Relaxed structures from a DFT study of HCOOH adsorbed on bare α-MoO3(010)

They can include metastable forms and reference structures, such as a clean host or a free molecule. Learned potentials proposed many of the starting structures, and made any amorphous part.

A slab (CH2Mo18O56), relaxed in r2SCAN+rVV10 with the first 27 atoms held:
77
Lattice="11.0355 0 0 0 11.7096 0 0 0 23" pbc="T T F"
O 2.753 3.767 5
O 6.432 3.767 5
O 10.111 3.767 5
O 2.753 7.671 5
O 6.432 7.671 5
O 10.111 7.671 5
O 2.753 11.574 5
O 6.432 11.574 5
O 10.111 11.574 5
Mo 2.754 3.602 6.657
Mo 6.432 3.602 6.657
Mo 10.111 3.602 6.657
Mo 2.754 7.505 6.657
Mo 6.432 7.505 6.657
Mo 10.111 7.505 6.657
Mo 2.754 11.409 6.657
Mo 6.432 11.409 6.657
Mo 10.111 11.409 6.657
O 2.754 1.868 6.876
O 6.432 1.868 6.876
O 10.111 1.868 6.876
O 2.754 5.771 6.876
O 6.432 5.771 6.876
O 10.111 5.771 6.876
O 2.754 9.674 6.876
O 6.432 9.674 6.876
O 10.111 9.674 6.876
O 0.909 0 7.202
O 8.277 -0.001 7.203
O 0.911 3.895 7.197
O 4.594 3.901 7.19
O 8.274 3.897 7.203
O 0.915 7.803 7.191
O 4.593 7.802 7.193
O 8.271 7.804 7.192
O 4.593 11.708 7.18
O 2.758 3.908 9.022
O 6.431 3.905 9.018
O 2.754 7.795 9.029
O 6.433 7.797 9.025
O 10.11 7.798 9.017
O 2.761 11.7 8.992
O 6.424 11.699 8.997
O 10.112 0.005 9.082
O 10.106 3.885 9.074
O 4.594 2.031 9.331
O 0.904 5.923 9.312
O 4.596 5.932 9.345
O 8.279 5.92 9.304
O 0.913 9.827 9.331
O 4.593 9.829 9.331
O 8.273 9.83 9.337
O 0.959 2.031 9.374
O 8.232 2.032 9.368
Mo 4.592 0.294 9.545
Mo 0.929 0.296 9.582
Mo 8.259 0.297 9.574
Mo 0.92 4.195 9.581
Mo 4.592 4.196 9.561
Mo 8.265 4.196 9.571
Mo 0.914 8.095 9.555
Mo 4.593 8.097 9.563
Mo 8.272 8.098 9.551
O 1.086 0.061 11.224
O 4.589 0.123 11.203
O 8.131 0.08 11.221
O 4.598 4.026 11.22
O 0.988 4.1 11.243
O 8.188 4.105 11.244
O 0.906 7.925 11.213
O 4.595 7.941 11.222
O 8.278 7.914 11.209
O 10.133 1.983 11.537
C 10.176 2.006 12.744
H 8.963 3.413 12.914
H 10.786 1.326 13.351
O 9.497 2.85 13.506

A slab (CH2Mo18O56), relaxed in r2SCAN+rVV10 with the first 27 atoms held:
77
Lattice="11.0355 0 0 0 11.7096 0 0 0 23" pbc="T T F"
O 2.753 3.767 5
O 6.432 3.767 5
O 10.111 3.767 5
O 2.753 7.671 5
O 6.432 7.671 5
O 10.111 7.671 5
O 2.753 11.574 5
O 6.432 11.574 5
O 10.111 11.574 5
Mo 2.754 3.602 6.657
Mo 6.432 3.602 6.657
Mo 10.111 3.602 6.657
Mo 2.754 7.505 6.657
Mo 6.432 7.505 6.657
Mo 10.111 7.505 6.657
Mo 2.754 11.409 6.657
Mo 6.432 11.409 6.657
Mo 10.111 11.409 6.657
O 2.754 1.868 6.876
O 6.432 1.868 6.876
O 10.111 1.868 6.876
O 2.754 5.771 6.876
O 6.432 5.771 6.876
O 10.111 5.771 6.876
O 2.754 9.674 6.876
O 6.432 9.674 6.876
O 10.111 9.674 6.876
O 0.919 0 7.209
O 0.918 3.895 7.2
O 4.59 3.895 7.194
O 8.272 3.901 7.188
O 0.914 7.804 7.19
O 4.593 7.806 7.19
O 8.272 7.803 7.192
O 4.588 11.708 7.202
O 8.272 11.706 7.183
O 6.438 3.903 9.015
O 10.108 3.903 9.013
O 2.753 7.798 9.02
O 6.433 7.798 9.027
O 10.11 7.799 9.027
O 6.438 11.698 9.006
O 10.107 11.697 9
O 2.749 0.006 9.068
O 2.753 3.888 9.082
O 8.274 2.025 9.33
O 0.92 5.932 9.315
O 4.585 5.926 9.302
O 8.273 5.934 9.343
O 0.917 9.827 9.323
O 4.589 9.827 9.334
O 8.272 9.83 9.333
O 0.878 2.02 9.378
O 4.628 2.03 9.371
Mo 8.27 0.29 9.549
Mo 0.902 0.288 9.566
Mo 4.603 0.295 9.574
Mo 0.909 4.203 9.577
Mo 4.603 4.199 9.585
Mo 8.273 4.198 9.556
Mo 0.915 8.095 9.555
Mo 4.592 8.093 9.555
Mo 8.271 8.097 9.563
O 0.794 0.055 11.224
O 4.7 0.077 11.222
O 8.278 0.125 11.208
O 8.275 4.023 11.214
O 0.817 4.095 11.236
O 4.706 4.121 11.244
O 0.92 7.934 11.215
O 4.586 7.92 11.213
O 8.272 7.94 11.223
O 2.783 2.099 11.597
C 2.719 2.119 12.803
H 1.428 0.773 12.921
H 3.309 2.79 13.438
O 1.935 1.339 13.534

A slab (CH2Mo18O56), relaxed in r2SCAN+rVV10 with the first 27 atoms held:
77
Lattice="11.0355 0 0 0 11.7096 0 0 0 23" pbc="T T F"
O 2.753 3.767 5
O 6.432 3.767 5
O 10.111 3.767 5
O 2.753 7.671 5
O 6.432 7.671 5
O 10.111 7.671 5
O 2.753 11.574 5
O 6.432 11.574 5
O 10.111 11.574 5
Mo 2.754 3.602 6.657
Mo 6.432 3.602 6.657
Mo 10.111 3.602 6.657
Mo 2.754 7.505 6.657
Mo 6.432 7.505 6.657
Mo 10.111 7.505 6.657
Mo 2.754 11.409 6.657
Mo 6.432 11.409 6.657
Mo 10.111 11.409 6.657
O 2.754 1.868 6.876
O 6.432 1.868 6.876
O 10.111 1.868 6.876
O 2.754 5.771 6.876
O 6.432 5.771 6.876
O 10.111 5.771 6.876
O 2.754 9.674 6.876
O 6.432 9.674 6.876
O 10.111 9.674 6.876
O 0.914 3.9 7.191
O 4.593 3.901 7.189
O 8.272 3.9 7.191
O 0.917 7.806 7.198
O 4.59 7.806 7.199
O 8.271 7.803 7.187
O 0.916 11.703 7.205
O 4.591 11.702 7.192
O 8.273 11.706 7.192
O 2.752 3.895 9.022
O 6.434 3.894 9.027
O 10.11 3.896 9.027
O 6.433 7.804 9.016
O 10.107 7.802 9.015
O 2.752 11.701 9.047
O 6.434 11.705 9.029
O 10.115 11.704 9.032
O 2.754 7.804 9.051
O 0.914 2.026 9.325
O 4.589 2.027 9.314
O 8.274 2.025 9.342
O 0.915 5.928 9.322
O 4.593 5.925 9.329
O 8.27 5.93 9.337
O 8.273 9.836 9.339
O 0.909 9.831 9.387
O 4.598 9.837 9.382
Mo 0.915 0.296 9.562
Mo 4.599 0.297 9.576
Mo 8.272 0.29 9.568
Mo 0.915 4.196 9.556
Mo 4.593 4.192 9.559
Mo 8.271 4.195 9.564
Mo 0.907 8.091 9.572
Mo 4.596 8.098 9.572
Mo 8.27 8.099 9.559
O 8.272 0.129 11.225
O 0.913 0.162 11.232
O 4.629 0.187 11.235
O 0.919 4.035 11.214
O 4.588 4.028 11.216
O 8.271 4.034 11.222
O 0.855 7.874 11.222
O 4.648 7.886 11.223
O 8.268 7.933 11.216
O 2.705 9.881 12.257
H 2.073 10.618 12.335
H 3.279 8.294 13.343
C 2.588 9.146 13.383
O 1.841 9.398 14.282
